Relaxed crystal structures

Cu2Al6O5(BO3)4 (Cm), relaxed in r2SCAN+U:
{"group": "Cm", "cell": {"a": 14.792, "b": 5.673, "c": 10.577, "beta": 134.37}, "sites": [["Cu", "2a", 0, 0, 0], ["Cu", "2a", 0.1572, 0, 0.9465], ["Al", "2a", 0.2127, 0, 0.3721], ["Al", "2a", 0.3705, 0, 0.3188], ["Al", "4b", 0.4323, 0.2509, 0.1538], ["Al", "4b", 0.4402, 0.2485, 0.6638], ["B", "2a", 0.4189, 0, 0.8988], ["B", "2a", 0.6814, 0, 0.8902], ["B", "2a", 0.6876, 0, 0.4189], ["B", "2a", 0.9448, 0, 0.4173], ["O", "2a", 0.0432, 0, 0.2302], ["O", "2a", 0.2047, 0, 0.1951], ["O", "2a", 0.3346, 0, 0.1083], ["O", "2a", 0.3969, 0, 0.5156], ["O", "2a", 0.4261, 0, 0.7749], ["O", "2a", 0.5591, 0, 0.2869], ["O", "2a", 0.8111, 0, 0.0338], ["O", "2a", 0.9408, 0, 0.5416], ["O", "2a", 0.9735, 0, 0.7998], ["O", "4b", 0.1146, 0.2952, 0.8182], ["O", "4b", 0.2533, 0.2875, 0.4841], ["O", "4b", 0.4164, 0.2046, 0.964], ["O", "4b", 0.444, 0.2883, 0.3509]]}
